Orthorhombic RbMgHBr2 from first principles

This crystal was derived from NaMgHCl2 (P2/m; itself a randomly generated crystal) by replacing Cl by Br, then replacing Na by Rb.

We optimised the atoms and lattice with plane-wave PBEsol in GPAW, keeping the symmetry. We then ran the hybrid PBEsol0 (VASP) on the result. For comparison we relaxed it with the machine-learned potential MACE-MPA-0.

Computing times, on virtual CPUs of a shared server
Method | k-points | One run
PBEsol (GPAW) | 7×7×4 | 70 s on 2 CPUs
PBEsol0 (VASP) | 4×4×2 | not given
MACE-MPA-0 | n/a | under 1 s on 1 CPU
One run is the wall time to compute the 5-atom cell from scratch, at fixed geometry with those k-points, plus any analysis of its bands, orbitals and charges, which differs between methods.

The PBEsol0 k-mesh misses a band edge, which was reached by a step of 0.08 eV along the PBEsol bands. The formation energy's elemental references include the Br2 molecule.

The crystal is orthorhombic, Pmmm (No. 47), with a = 3.857 Å, b = 4.017 Å, c = 7.726 Å. Its sites are H 1e (0, 1/2, 0); Rb 1g (0, 1/2, 1/2); Mg 1f (1/2, 1/2, 0); Br 2s (1/2, 0, 0.245). Mg has 4 Br at 2.76 and 2 H at 1.93 Å.

Property | Method and value
Band gap (eV) | PBEsol gives 3.91, PBEsol0 gives 5.80
Formation energy (eV/atom) | PBEsol gives −1.249, MACE-MPA-0 gives −1.250
Volume per atom (Å³) | PBEsol gives 23.94, MACE-MPA-0 gives 25.15
Bulk modulus (GPa) | MACE-MPA-0 gives 25
Harmonic-mean electron mass (m_e) | PBEsol gives 0.365

In PBEsol the gap is indirect; the valence edge is mainly Br p and H s; the conduction edge is mainly Br s and Rb s.

At 0 K, MACE-MPA-0 finds a vibration that is very soft or unstable.